Relaxed point defects in MgZnSn2As4 (I-4)

Each is one defect in a periodic cell, named by the atoms that it adds and removes. Nearby atoms may have rearranged, and its site needn't be the most stable one. Unless it was free, the lattice is the bulk crystal's, which may come from another functional.

One interstitial Sn atom (As24Mg6Sn13Zn6, charge +4), relaxed in r2SCAN+rVV10:
49
Lattice="2.9711 -8.9134 -5.9239 2.9711 8.9134 -5.9239 8.9134 -2.9711 5.9239" pbc="T T T"
Zn 6.154 -2.969 -8.925
Sn 8.928 -0.018 -8.881
As 4.645 -4.584 -7.516
As 7.328 -1.492 -7.434
As 4.512 1.667 -7.433
Mg 8.895 -2.926 -5.996
Sn 5.885 0.047 -5.928
Mg 8.925 2.923 -5.944
Mg 3.044 -2.983 -5.756
Sn 6.065 -6.047 -5.692
As 13.257 -4.406 -4.452
As 10.194 -1.273 -4.514
As 4.359 4.508 -4.503
As 7.545 -4.409 -4.401
As 7.424 1.479 -4.423
As 4.354 -7.365 -4.294
As 4.441 -1.412 -4.348
Zn 8.767 -5.94 -2.996
Sn 11.776 -2.616 -3.014
Zn 8.831 0.096 -3.02
Sn 5.851 2.984 -3.019
Zn 8.891 5.922 -2.993
Zn 2.983 -5.854 -2.925
Sn 5.975 -2.948 -2.9
Zn 3.005 -0.085 -2.88
Sn 11.952 -5.938 -2.812
As 10.274 -4.364 -1.619
As 10.353 1.383 -1.615
As 7.374 4.561 -1.622
As 7.507 -7.381 -1.534
As 4.462 -4.537 -1.513
As 1.577 -1.477 -1.498
As 7.58 -1.406 -1.505
As 4.373 1.443 -1.501
As 10.296 -10.629 -1.431
Sn 8.87 2.979 -0.274
Mg 5.885 -0.067 -0.071
Sn 8.947 -8.895 -0.029
Sn 3.038 -2.999 0
Mg 0.178 0.006 -0.001
Mg 11.798 0.013 -0.015
Sn 8.804 -2.944 0.182
As 10.478 -7.495 1.512
As 10.594 -1.668 1.518
As 4.546 -1.535 1.539
As 7.312 -4.481 1.571
As 7.502 1.48 1.552
Sn 8.955 -5.952 2.955
Sn 8.973 -0.347 3.011

One interstitial Sn atom (As24Mg6Sn13Zn6, charge +2), loosely relaxed in r2SCAN+rVV10:
49
Lattice="2.9711 -8.9134 -5.9239 2.9711 8.9134 -5.9239 8.9134 -2.9711 5.9239" pbc="T T T"
Zn 6.014 -2.883 -8.947
Zn 5.899 2.974 -8.877
As 7.387 -1.516 -7.455
As 4.497 1.572 -7.425
As 4.681 -4.161 -7.31
Mg 8.869 -2.903 -5.884
Sn 5.941 0.018 -5.923
Sn 11.822 0.044 -5.878
Mg 8.85 2.987 -5.914
Sn 5.971 -5.869 -5.849
Mg 2.997 -2.938 -5.802
As 13.477 -4.493 -4.452
As 4.351 -7.32 -4.413
As 10.317 -1.432 -4.359
As 7.492 1.433 -4.376
As 4.369 4.54 -4.425
As 7.541 -4.471 -4.338
As 4.414 -1.379 -4.346
Zn 8.892 -5.986 -2.986
Sn 11.954 -2.955 -3.006
Zn 2.898 -0.025 -3
Zn 8.91 0.017 -2.962
Sn 5.888 2.966 -3.013
Sn 5.899 -8.804 -2.927
Sn 5.927 -2.977 -2.944
Sn 11.882 2.956 -2.919
Zn 8.634 5.755 -2.829
As 10.516 -4.685 -1.664
As 4.236 1.516 -1.622
As 10.303 -10.411 -1.5
As 7.467 -7.297 -1.491
As 4.38 -4.536 -1.539
As 7.538 -1.469 -1.51
As 1.521 -1.393 -1.529
As 10.338 1.393 -1.52
As 7.326 4.412 -1.386
Sn 9.102 -3.171 -0.162
Mg 5.799 0.166 -0.221
Sn 2.941 -2.987 -0.057
Mg 11.857 -0.012 0.019
Sn 8.946 2.937 0.014
As 10.452 -7.471 1.543
As 7.364 -4.423 1.521
As 4.427 -1.485 1.518
Sn 7.267 -1.506 1.544
As 10.413 -1.538 1.541
As 7.381 1.502 1.548
Sn 9.101 0.201 3.189
Mg 8.922 -2.938 5.891

One interstitial Sn atom (As24Mg6Sn13Zn6, charge +3, atomic moments summing to 0.6 μB), relaxed in r2SCAN+rVV10:
49
Lattice="2.9711 -8.9134 -5.9239 2.9711 8.9134 -5.9239 8.9134 -2.9711 5.9239" pbc="T T T"
Zn 6.087 -2.973 -8.907
Sn 8.928 -0.024 -8.859
As 4.609 -4.541 -7.387
As 7.337 -1.523 -7.426
As 4.523 1.656 -7.423
Mg 8.879 -2.96 -5.957
Sn 5.901 0.031 -5.93
Mg 3.009 -2.977 -5.784
Sn 6.084 -6.083 -5.75
As 13.333 -4.389 -4.504
As 10.213 -1.325 -4.477
As 4.35 4.512 -4.472
As 7.556 -4.473 -4.375
As 4.436 -1.429 -4.372
As 7.448 1.482 -4.442
As 4.378 -7.38 -4.304
Zn 8.844 -5.944 -2.953
Sn 11.8 -2.681 -2.975
Zn 8.843 0.089 -3.026
Sn 5.869 2.973 -3.022
Zn 8.885 5.927 -2.979
Zn 2.998 -5.881 -2.928
Sn 11.949 -5.934 -2.874
Sn 5.971 -2.965 -2.929
Zn 2.998 -0.075 -2.937
As 10.359 1.393 -1.623
As 7.371 4.566 -1.615
As 7.512 -7.377 -1.52
As 4.449 -4.526 -1.51
As 10.308 -4.393 -1.485
As 1.58 -1.461 -1.521
As 7.519 -1.369 -1.538
As 4.403 1.395 -1.539
As 10.295 -10.591 -1.449
Sn 8.878 2.987 -0.27
Mg 5.877 -0.071 -0.058
Sn 8.934 -8.905 -0.003
Mg 5.965 -5.96 -0.021
Sn 3.014 -2.989 0.002
Mg 0.17 0.041 -0.041
Mg 11.808 0.022 -0.014
Sn 8.778 -2.886 0.126
As 10.481 -7.504 1.53
As 10.55 -1.623 1.518
As 4.533 -1.539 1.544
As 7.445 1.462 1.485
As 7.321 -4.442 1.561
Sn 8.953 -5.937 2.939
Sn 8.964 -0.268 3.029

One interstitial Sn atom (As24Mg6Sn13Zn6, charge +1, atomic moments summing to 0.6 μB), relaxed in r2SCAN+rVV10:
49
Lattice="2.9711 -8.9134 -5.9239 2.9711 8.9134 -5.9239 8.9134 -2.9711 5.9239" pbc="T T T"
Zn 6.02 -2.879 -8.933
Zn 5.882 2.988 -8.867
As 7.394 -1.489 -7.453
As 4.473 1.575 -7.423
As 4.735 -4.022 -7.176
Mg 8.86 -2.91 -5.885
Sn 5.925 0.022 -5.918
Sn 11.818 0.038 -5.911
Mg 8.845 3.004 -5.898
Sn 5.882 5.94 -5.933
Sn 5.97 -5.855 -5.847
Mg 2.958 -2.877 -5.757
As 13.506 -4.487 -4.477
As 4.328 -7.296 -4.418
As 10.319 -1.429 -4.371
As 7.481 1.435 -4.369
As 4.333 4.501 -4.414
As 7.529 -4.469 -4.328
As 4.386 -1.33 -4.308
Zn 8.864 -6.041 -3.051
Sn 5.882 -8.796 -2.955
Sn 11.961 -2.969 -3.034
Zn 2.861 0.013 -2.965
Zn 8.895 -0.002 -2.959
Sn 5.874 2.956 -2.988
Sn 5.902 -2.975 -2.943
Sn 11.854 2.943 -2.928
Zn 8.618 5.87 -2.829
As 10.569 -4.806 -1.799
As 4.258 1.481 -1.568
As 10.32 -10.377 -1.524
As 7.446 -7.286 -1.499
As 4.351 -4.524 -1.514
As 7.585 -1.544 -1.524
As 1.502 -1.416 -1.53
As 10.315 1.387 -1.507
As 7.335 4.444 -1.417
Sn 9.176 -3.317 -0.25
Mg 5.856 0.076 -0.198
Mg 11.793 -0.063 0.045
Sn 8.925 2.957 0.011
As 10.433 -7.472 1.535
As 7.369 -4.408 1.523
As 10.318 -1.61 1.525
As 4.433 -1.459 1.509
As 7.397 1.475 1.519
Sn 7.482 -1.543 1.553
Sn 9.208 0.323 3.235
Mg 8.917 -2.911 5.858

Mg in place of one As atom (As23Mg7Sn12Zn6, charge +1), relaxed in r2SCAN+rVV10:
48
Lattice="2.9711 -8.9134 -5.9239 2.9711 8.9134 -5.9239 8.9134 -2.9711 5.9239" pbc="T T T"
Zn 6.005 -2.945 -8.927
Sn 8.806 -0.106 -8.857
Zn 5.227 3.677 -8.387
As 4.522 -4.348 -7.576
As 4.754 1.426 -7.62
As 7.472 -1.769 -7.332
Sn 5.529 -6.138 -5.961
Mg 3.107 2.866 -6.014
Sn 6.099 -0.105 -5.884
Sn 11.88 -0.097 -5.942
Sn 5.988 5.928 -5.868
Mg 8.913 -3.233 -5.788
As 13.588 -4.427 -4.47
As 7.287 -4.756 -4.443
As 10.307 -1.492 -4.401
As 4.372 -1.416 -4.446
As 7.537 1.451 -4.369
As 4.401 4.466 -4.424
Mg 4.149 -6.886 -3.414
Sn 5.96 -2.983 -3.069
Zn 8.866 -6.005 -3.007
Sn 11.9 -3.023 -3.042
Zn 3.019 0.047 -3.017
Zn 8.944 -0.005 -2.965
Sn 5.935 2.959 -2.914
As 10.44 -10.455 -1.567
As 7.519 -7.493 -1.557
As 4.44 -4.571 -1.575
As 10.312 -4.542 -1.6
As 1.654 -1.428 -1.56
As 7.453 -1.408 -1.573
As 10.465 1.384 -1.571
As 4.323 1.441 -1.493
As 7.548 4.512 -1.521
Mg 11.943 -5.899 -0.133
Sn 8.925 -2.942 -0.067
Mg 0.187 0.099 -0.091
Mg 6.024 -6.033 -0.036
Mg 5.911 0.026 -0.047
Sn 9.044 2.968 -0.047
As 10.407 -7.366 1.396
As 7.379 1.591 1.417
As 7.312 -4.332 1.451
As 10.495 -1.529 1.459
As 4.557 -1.511 1.551
Sn 8.867 -5.821 2.913
Sn 8.917 0.067 2.857
Zn 5.959 -2.954 2.983

Mg in place of one As atom (As23Mg7Sn12Zn6, charge +3), relaxed in r2SCAN+rVV10:
48
Lattice="2.9711 -8.9134 -5.9239 2.9711 8.9134 -5.9239 8.9134 -2.9711 5.9239" pbc="T T T"
Zn 6.042 -2.994 -8.792
Zn 5.566 3.29 -8.624
As 7.41 -1.407 -7.53
As 4.479 1.535 -7.441
As 4.622 -4.548 -7.341
Mg 8.858 -2.977 -5.989
Mg 3.093 -2.869 -5.999
Sn 11.702 0.016 -5.954
Sn 5.996 0.059 -5.901
Mg 2.986 2.973 -5.889
Mg 8.889 2.959 -5.924
Sn 5.979 5.894 -5.849
Sn 5.977 -6.335 -5.667
Mg 3.089 -6.04 -5.734
As 7.462 -4.562 -4.448
As 10.255 -1.454 -4.407
As 4.446 -1.41 -4.405
As 13.412 -4.606 -4.254
As 7.525 1.465 -4.346
As 4.393 4.482 -4.335
Sn 6.01 -8.844 -3.108
Zn 8.96 -5.883 -2.999
Sn 5.974 -2.982 -2.99
Sn 11.846 -2.954 -2.973
Zn 3.05 0.017 -2.978
Zn 8.926 0.016 -2.962
Sn 5.959 2.963 -2.893
Sn 11.841 3.058 -2.86
Zn 8.931 5.856 -2.903
As 7.467 -7.264 -1.613
As 7.559 -1.472 -1.563
As 10.402 -10.392 -1.453
As 4.41 -4.534 -1.547
As 10.37 -4.541 -1.542
As 1.661 -1.417 -1.507
As 4.477 1.319 -1.481
As 10.365 1.39 -1.504
As 7.506 4.523 -1.46
Mg 11.714 5.591 -0.105
Sn 8.956 -2.995 -0.004
Mg 6.054 -0.097 -0.034
Sn 8.916 2.925 0.035
As 10.382 -7.363 1.415
As 7.36 -4.396 1.513
As 4.621 -1.568 1.537
As 10.518 -1.585 1.523
As 7.337 1.515 1.532
Sn 8.991 0.014 2.866

Mg in place of one As atom (As23Mg7Sn12Zn6, charge -1), relaxed in r2SCAN+rVV10:
48
Lattice="2.9711 -8.9134 -5.9239 2.9711 8.9134 -5.9239 8.9134 -2.9711 5.9239" pbc="T T T"
Zn 5.855 2.547 -9.14
Zn 5.959 -2.917 -8.835
As 4.551 -4.428 -7.422
As 7.443 -1.615 -7.389
As 4.521 1.477 -7.378
Mg 8.865 -3.106 -5.866
Sn 6.004 -0.077 -5.889
Sn 11.763 0.018 -5.92
Mg 3.027 3.005 -5.917
Sn 5.843 -6.4 -5.84
Mg 3.056 -5.862 -5.811
Mg 3.374 -8.614 -5.279
As 7.368 -4.686 -4.45
As 13.514 -4.447 -4.392
As 10.307 -1.513 -4.367
As 7.585 1.443 -4.447
As 4.413 4.534 -4.364
As 4.406 -1.452 -4.348
Sn 5.689 -8.844 -3.199
Zn 8.843 -5.985 -2.978
Sn 5.921 -3.096 -2.966
Zn 8.943 0.009 -2.975
Sn 6.043 2.991 -2.998
Sn 11.888 -3.025 -2.916
Zn 3.02 0.003 -2.912
As 4.27 -4.659 -1.652
As 7.393 -7.453 -1.644
As 7.483 -1.455 -1.573
As 4.544 1.416 -1.595
As 10.287 -4.575 -1.533
As 10.408 1.45 -1.536
As 7.547 4.561 -1.506
As 10.496 -10.471 -1.391
As 1.571 -1.226 -1.301
Mg 5.963 -5.928 -0.112
Mg 11.87 -5.852 0.016
Sn 3.047 -2.995 0.012
Sn 8.929 -2.948 -0.012
Mg 5.955 -0.059 -0.023
Sn 8.984 2.996 0
As 7.323 -4.346 1.499
As 10.524 -1.541 1.513
As 7.349 1.572 1.473
As 4.541 -1.524 1.575
As 10.363 -7.448 1.662
Sn 8.922 0.035 2.871
Zn 5.983 -2.911 2.986
Sn 8.909 -5.708 3.075

Mg in place of one As atom (As23Mg7Sn12Zn6, charge -3), loosely relaxed in r2SCAN+rVV10:
48
Lattice="2.9711 -8.9134 -5.9239 2.9711 8.9134 -5.9239 8.9134 -2.9711 5.9239" pbc="T T T"
Zn 6.054 -2.955 -8.774
Zn 6.038 2.839 -8.781
As 7.498 -1.305 -7.721
As 4.557 -4.408 -7.365
As 4.47 1.503 -7.376
Mg 8.892 -2.813 -6.158
Sn 5.997 -0.134 -5.982
Mg 2.985 2.974 -5.882
Mg 2.963 -2.929 -5.839
Sn 6.081 -6.061 -5.75
Mg 3.101 8.698 -5.727
Mg 3.226 -6.144 -5.6
As 7.638 -4.359 -4.477
As 10.358 -1.449 -4.475
As 7.565 1.399 -4.496
As 4.434 4.471 -4.363
As 13.396 -4.637 -4.338
As 4.412 -1.425 -4.318
Sn 4.867 -7.903 -3.801
Sn 11.862 -2.991 -2.98
Zn 8.923 -0.051 -3.015
Sn 6.041 2.91 -2.985
Zn 8.713 -5.953 -2.887
Sn 5.98 -3.022 -2.937
Zn 3.037 0.014 -2.848
Sn 11.983 2.984 -2.839
As 7.128 -7.633 -2.037
As 4.464 -4.586 -1.457
As 10.318 -4.583 -1.521
As 7.479 -1.403 -1.461
As 4.552 1.391 -1.46
As 10.347 1.375 -1.513
As 7.554 4.51 -1.536
As 1.694 -1.468 -1.375
As 10.494 -10.494 -1.341
Mg 6.138 -6.116 -0.189
Sn 8.769 -8.708 -0.15
Sn 8.952 -2.992 0.022
Sn 8.853 2.886 0.033
Sn 3.225 -2.975 0.222
Mg 5.839 -0.205 0.219
As 7.435 -4.527 1.505
As 10.479 -7.538 1.642
As 10.513 -1.561 1.579
As 7.277 1.502 1.604
As 4.384 -1.452 1.959
Zn 6.041 -2.987 2.881
Sn 8.934 0.004 2.972

Mg in place of one As atom (As23Mg7Sn12Zn6, charge +2, atomic moments summing to 0.6 μB), relaxed in r2SCAN+rVV10:
48
Lattice="2.9711 -8.9134 -5.9239 2.9711 8.9134 -5.9239 8.9134 -2.9711 5.9239" pbc="T T T"
Zn 6.018 -2.948 -8.817
Zn 5.586 3.268 -8.6
As 7.434 -1.517 -7.45
As 4.576 -4.459 -7.42
As 4.503 1.5 -7.416
Mg 3.051 -2.849 -6.002
Sn 11.708 -0.009 -5.957
Mg 8.877 -3.038 -5.925
Sn 6.018 -0.006 -5.896
Mg 3.016 2.967 -5.883
Sn 5.896 -6.276 -5.778
Mg 3.101 -5.984 -5.785
Sn 6.037 5.9 -5.824
As 7.428 -4.61 -4.444
As 10.262 -1.462 -4.381
As 4.429 -1.42 -4.393
As 7.531 1.462 -4.366
As 13.441 -4.549 -4.311
As 4.404 4.503 -4.342
Sn 5.813 -8.819 -3.155
Zn 8.904 -5.935 -2.984
Sn 5.964 -3.005 -2.993
Sn 11.857 -2.964 -2.968
Zn 3.046 0.026 -2.978
Zn 8.908 0.018 -2.951
Sn 5.973 2.973 -2.911
Zn 8.941 5.871 -2.919
Sn 11.869 3.066 -2.847
As 7.442 -7.36 -1.632
As 10.333 -4.543 -1.562
As 7.515 -1.458 -1.55
As 4.434 -4.558 -1.521
As 1.699 -1.428 -1.49
As 4.473 1.351 -1.502
As 10.39 1.382 -1.507
As 7.526 4.524 -1.468
As 10.436 -10.412 -1.443
Mg 5.988 -5.987 -0.008
Sn 8.948 -2.98 -0.014
Mg 5.988 -0.097 -0.006
Sn 8.948 2.939 0.017
Mg 11.885 5.708 -0.021
As 10.391 -7.397 1.439
As 7.381 -4.4 1.525
As 10.509 -1.571 1.521
As 7.335 1.537 1.495
As 4.591 -1.537 1.61
Sn 8.963 0.039 2.847

Mg in place of one As atom (As23Mg7Sn12Zn6, charge -2, atomic moments summing to 0.5 μB), loosely relaxed in r2SCAN+rVV10:
48
Lattice="2.9711 -8.9134 -5.9239 2.9711 8.9134 -5.9239 8.9134 -2.9711 5.9239" pbc="T T T"
Zn 6.044 -2.998 -8.752
Zn 5.97 2.898 -8.71
As 7.474 -1.307 -7.733
As 4.456 1.501 -7.37
As 4.579 -4.496 -7.328
Mg 8.89 -2.814 -6.154
Sn 5.994 -0.124 -5.97
Mg 3.011 -2.94 -5.875
Mg 2.97 2.989 -5.886
Sn 6.14 -6.163 -5.721
Mg 3.082 8.662 -5.699
Mg 3.24 -6.198 -5.606
As 7.647 -4.384 -4.478
As 10.35 -1.445 -4.479
As 7.569 1.406 -4.504
As 4.427 4.478 -4.375
As 13.378 -4.674 -4.309
As 4.414 -1.432 -4.331
Sn 4.827 -7.924 -3.662
Sn 5.994 -3.018 -2.96
Sn 11.864 -2.987 -2.989
Zn 8.917 -0.041 -3.022
Sn 6.041 2.921 -3.012
Zn 8.773 -5.933 -2.871
Zn 3.043 0.02 -2.872
Sn 11.944 3.011 -2.849
As 7.252 -7.612 -1.922
As 4.471 -4.562 -1.461
As 10.352 -4.569 -1.515
As 7.501 -1.418 -1.481
As 4.59 1.367 -1.497
As 10.342 1.382 -1.528
As 7.53 4.519 -1.545
As 10.481 -10.522 -1.368
As 1.67 -1.445 -1.407
Mg 6.139 -6.083 -0.162
Sn 8.816 -8.769 -0.129
Sn 8.959 -2.993 0.019
Sn 8.847 2.891 0.019
Sn 3.177 -2.955 0.176
Mg 5.876 -0.203 0.179
As 7.396 -4.464 1.52
As 10.493 -7.508 1.604
As 10.519 -1.562 1.566
As 7.282 1.502 1.594
As 4.313 -1.373 1.88
Zn 5.962 -2.932 2.904
Sn 8.935 -0.014 2.958

Zn in place of one As atom (As23Mg6Sn12Zn7, charge +1), loosely relaxed in r2SCAN+rVV10:
48
Lattice="2.9711 -8.9134 -5.9239 2.9711 8.9134 -5.9239 8.9134 -2.9711 5.9239" pbc="T T T"
Zn 6.004 -2.902 -8.983
Sn 8.858 -0.118 -8.718
Zn 5.667 3.151 -8.664
As 4.474 -4.264 -7.631
As 4.532 1.452 -7.419
As 7.385 -1.726 -7.32
Sn 5.697 -5.937 -6.106
Sn 5.99 -0.073 -5.869
Sn 11.886 -0.065 -5.878
Mg 2.991 2.96 -5.935
Mg 8.914 -3.148 -5.803
As 13.528 -4.399 -4.451
As 7.343 -4.688 -4.417
As 4.346 -1.451 -4.405
As 10.301 -1.477 -4.366
As 7.517 1.431 -4.39
As 4.41 4.503 -4.426
Zn 4.62 -7.152 -4.062
Zn 8.875 -6.006 -2.996
Sn 5.938 -2.99 -3.014
Sn 11.865 -3.016 -2.97
Zn 2.983 0.038 -3.014
Zn 8.898 -0.004 -2.953
Sn 5.955 2.981 -2.96
As 10.387 -10.41 -1.564
As 10.277 -4.553 -1.559
As 10.391 1.406 -1.556
As 4.355 1.453 -1.557
As 7.531 -7.446 -1.5
As 4.451 -4.574 -1.536
As 1.63 -1.403 -1.518
As 7.43 -1.406 -1.538
As 7.513 4.553 -1.534
Mg 11.885 -5.924 -0.077
Mg 0.066 0.091 -0.1
Mg 6.001 -6 -0.007
Sn 3.022 -2.983 0.025
Sn 8.89 -2.952 -0.031
Mg 5.89 0.051 -0.03
Sn 9 3.017 -0.05
As 7.366 1.608 1.418
As 10.495 -7.466 1.483
As 7.351 -4.388 1.516
As 10.453 -1.529 1.49
As 4.535 -1.495 1.553
Sn 8.886 0.069 2.857
Sn 8.932 -5.895 2.97
Zn 5.969 -2.951 2.972

Zn in place of one As atom (As23Mg6Sn12Zn7, charge -1), relaxed in r2SCAN+rVV10:
48
Lattice="2.9711 -8.9134 -5.9239 2.9711 8.9134 -5.9239 8.9134 -2.9711 5.9239" pbc="T T T"
Zn 5.997 -2.929 -8.915
Zn 5.638 2.833 -8.912
As 4.554 -4.351 -7.533
As 7.442 -1.628 -7.409
As 4.414 1.482 -7.307
Sn 5.81 -6.129 -6.059
Mg 8.889 -3.071 -5.851
Mg 2.995 -3.037 -5.949
Sn 5.996 -0.06 -5.92
Sn 11.882 0.02 -5.868
Mg 2.941 3.013 -5.864
Mg 2.972 -8.66 -5.845
As 7.391 -4.655 -4.449
As 13.516 -4.428 -4.417
As 4.389 -1.473 -4.423
As 10.337 -1.482 -4.369
As 7.579 1.42 -4.447
As 4.438 4.537 -4.413
Zn 4.428 -7.167 -4.131
Sn 5.923 -8.917 -2.999
Zn 8.86 -5.976 -2.974
Sn 5.924 -3.054 -3.003
Zn 3.017 -0.009 -2.99
Zn 8.941 -0.01 -2.962
Sn 6.026 2.978 -3.02
Sn 11.879 -3.023 -2.92
As 4.316 -4.608 -1.616
As 7.472 -1.453 -1.565
As 4.485 1.429 -1.629
As 10.343 -10.401 -1.54
As 7.503 -7.424 -1.518
As 10.317 -4.594 -1.521
As 10.372 1.452 -1.526
As 7.511 4.567 -1.534
As 1.561 -1.293 -1.432
Mg 5.956 -5.937 -0.09
Mg 5.954 0.009 -0.051
Sn 3.03 -2.958 -0.018
Sn 8.92 -2.973 -0.018
Sn 8.958 3.027 -0.01
As 7.323 -4.378 1.495
As 4.573 -1.52 1.511
As 10.452 -1.536 1.536
As 7.356 1.588 1.47
As 10.43 -7.413 1.59
Zn 5.954 -2.933 2.943
Sn 8.901 0.064 2.925
Sn 8.903 -5.82 3

Zn in place of one As atom (As23Mg6Sn12Zn7, charge -3), loosely relaxed in r2SCAN+rVV10:
48
Lattice="2.9711 -8.9134 -5.9239 2.9711 8.9134 -5.9239 8.9134 -2.9711 5.9239" pbc="T T T"
Zn 5.398 2.473 -9.233
Zn 5.986 -2.908 -8.972
As 4.582 -4.3 -7.509
As 7.38 -1.568 -7.421
As 4.339 1.464 -7.287
Mg 9.03 -2.893 -5.977
Sn 5.933 -5.941 -5.943
Mg 3.024 -3.025 -5.866
Sn 5.939 -0.055 -5.872
Mg 2.951 3.075 -5.821
Mg 3.173 -8.449 -5.476
As 7.683 -4.498 -4.541
As 4.499 4.63 -4.476
As 13.48 -4.387 -4.435
As 10.369 -1.402 -4.35
As 7.527 1.467 -4.433
As 4.402 -1.481 -4.295
Zn 4.648 -6.841 -3.947
Sn 5.875 -8.857 -3.006
Zn 8.855 -5.987 -2.955
Sn 6.003 -3.177 -3.036
Sn 5.955 3.024 -3.01
Sn 11.819 -3.057 -2.903
Zn 2.944 -0.018 -2.852
Zn 8.882 0.013 -2.942
As 4.443 -5.064 -2.09
As 7.559 4.553 -1.562
As 7.485 -7.416 -1.49
As 10.3 -4.617 -1.456
As 7.433 -1.469 -1.538
As 4.465 1.46 -1.545
As 10.348 1.459 -1.51
As 10.483 -10.47 -1.387
As 1.486 -1.228 -1.256
Sn 3.283 -3.006 -0.189
Mg 5.918 -5.911 -0.134
Sn 8.969 -8.843 0.039
Sn 8.912 -2.957 0.02
Mg 5.905 -0.034 0.047
Sn 8.929 3.011 0.031
As 7.289 -4.366 1.499
As 7.371 1.532 1.537
As 10.413 -7.384 1.65
As 10.488 -1.53 1.559
As 4.531 -1.499 1.656
Zn 6.044 -2.852 3.002
Sn 8.937 0.027 3.009
Sn 8.907 -5.748 3.077

Zn in place of one As atom (As23Mg6Sn12Zn7, charge +2, atomic moments summing to 0.6 μB), relaxed in r2SCAN+rVV10:
48
Lattice="2.9711 -8.9134 -5.9239 2.9711 8.9134 -5.9239 8.9134 -2.9711 5.9239" pbc="T T T"
Zn 6.013 -2.958 -8.963
Sn 8.919 -0.154 -8.736
Zn 5.661 3.168 -8.679
As 4.44 -4.281 -7.616
As 7.367 -1.693 -7.35
As 4.534 1.461 -7.44
Sn 5.78 -5.885 -6.104
Sn 5.98 -0.053 -5.869
Sn 11.892 -0.051 -5.885
Mg 2.989 2.949 -5.944
Mg 8.96 2.912 -5.926
Sn 5.98 5.915 -5.904
Mg 8.939 -3.105 -5.831
As 7.367 -4.633 -4.414
As 13.505 -4.444 -4.412
As 10.309 -1.453 -4.375
As 4.34 -1.44 -4.41
As 7.514 1.427 -4.383
As 4.408 4.48 -4.424
Zn 4.638 -7.108 -4.029
Zn 8.897 -5.998 -3.005
Sn 5.926 -2.968 -3.005
Sn 11.86 -3.009 -2.971
Zn 2.964 0.027 -3.013
Zn 8.913 0.001 -2.951
Sn 5.964 2.977 -2.955
As 10.27 -4.539 -1.568
As 4.343 1.442 -1.562
As 10.39 1.406 -1.55
As 10.381 -10.428 -1.543
As 7.521 -7.42 -1.524
As 4.449 -4.58 -1.544
As 1.622 -1.401 -1.508
As 7.438 -1.397 -1.55
As 7.511 4.542 -1.526
Mg 11.872 -5.902 -0.076
Mg 0.044 0.041 -0.063
Sn 8.875 -2.954 -0.035
Mg 5.899 0.047 -0.045
Sn 8.988 2.991 -0.037
As 7.355 1.588 1.43
As 10.482 -7.439 1.476
As 7.342 -4.391 1.513
As 4.553 -1.521 1.529
As 10.451 -1.543 1.482
Sn 8.882 0.032 2.856
Sn 8.92 -5.886 2.981
Zn 5.973 -2.972 2.986

Zn in place of one As atom (As23Mg6Sn12Zn7, charge -2, atomic moments summing to 0.4 μB), loosely relaxed in r2SCAN+rVV10:
48
Lattice="2.9711 -8.9134 -5.9239 2.9711 8.9134 -5.9239 8.9134 -2.9711 5.9239" pbc="T T T"
Zn 5.683 2.78 -8.994
Zn 5.992 -2.923 -8.913
As 4.573 -4.323 -7.491
As 7.424 -1.6 -7.41
As 4.427 1.506 -7.321
Sn 5.901 -5.991 -5.943
Mg 3.019 -3.003 -5.898
Mg 8.974 -2.96 -5.891
Sn 5.985 -0.038 -5.903
Mg 2.954 3.027 -5.858
Mg 3.002 -8.618 -5.679
As 7.553 -4.515 -4.442
As 13.479 -4.443 -4.403
As 4.398 -1.435 -4.355
As 10.382 -1.431 -4.358
As 7.578 1.443 -4.438
As 4.453 4.559 -4.417
Zn 4.51 -7.138 -4.176
Sn 5.891 -8.923 -3.052
Sn 5.961 -3.049 -2.986
Zn 8.94 0.001 -2.954
Sn 6.018 2.995 -3.003
Zn 8.86 -5.97 -2.942
Sn 11.871 -3.021 -2.901
Zn 2.99 0.017 -2.903
As 4.321 -4.64 -1.667
As 4.477 1.483 -1.563
As 10.389 -10.446 -1.486
As 7.476 -7.442 -1.537
As 10.321 -4.583 -1.478
As 7.475 -1.425 -1.53
As 10.365 1.457 -1.509
As 7.536 4.562 -1.527
As 1.523 -1.251 -1.35
Mg 5.956 -5.932 -0.111
Sn 8.948 -8.855 0.037
Sn 8.924 -2.954 0.016
Sn 3.076 -2.945 -0.033
Mg 5.93 0.01 -0.001
Sn 8.932 3.002 0.028
As 7.342 -4.406 1.495
As 7.355 1.555 1.53
As 10.447 -7.4 1.604
As 4.596 -1.552 1.568
As 10.473 -1.518 1.56
Sn 8.938 -5.814 3.035
Zn 6.026 -2.955 2.967
Sn 8.926 0.049 2.992

Zn in place of one Sn atom (As24Mg6Sn11Zn7, charge -2), relaxed in r2SCAN+rVV10:
48
Lattice="2.9711 -8.9134 -5.9239 2.9711 8.9134 -5.9239 8.9134 -2.9711 5.9239" pbc="T T T"
Mg 5.938 -0.007 -11.841
Zn 5.996 -3.02 -8.942
Sn 8.913 -0.018 -8.889
Zn 5.946 2.966 -8.853
As 4.519 -4.383 -7.447
As 7.365 -1.57 -7.443
As 4.517 1.555 -7.4
Sn 5.977 -6.005 -5.979
Mg 8.973 -3.015 -5.989
Mg 2.976 -2.97 -5.93
Sn 6.014 0.029 -5.865
Sn 11.886 -0.004 -5.922
Mg 8.867 2.906 -5.87
Mg 3.008 3.036 -5.868
Sn 5.884 5.907 -5.864
As 4.382 -7.368 -4.392
As 7.49 -4.506 -4.435
As 13.443 -4.531 -4.392
As 4.381 -1.426 -4.4
As 10.322 -1.448 -4.397
As 7.425 1.5 -4.291
As 4.478 4.426 -4.299
Zn 8.908 -5.947 -3.006
Sn 5.934 -2.984 -2.97
Sn 11.909 -2.967 -2.956
Zn 8.894 0.036 -3.018
Zn 5.951 2.963 -2.97
Zn 3.01 0.032 -2.911
Sn 11.87 2.971 -2.941
Zn 8.857 5.911 -2.918
As 4.478 1.503 -1.63
As 7.405 4.437 -1.628
As 10.345 -10.473 -1.536
As 7.481 -7.344 -1.523
As 4.404 -4.523 -1.488
As 10.335 -4.533 -1.535
As 1.551 -1.411 -1.521
As 7.481 -1.41 -1.537
As 10.338 1.396 -1.507
Mg 5.876 0.035 -0.07
Sn 8.872 3.026 -0.055
Sn 8.9 -2.969 0.002
As 10.474 -7.478 1.538
As 7.339 -4.408 1.53
As 4.542 -1.534 1.509
As 10.481 -1.543 1.524
As 7.352 1.53 1.485
Sn 8.916 0.012 2.945
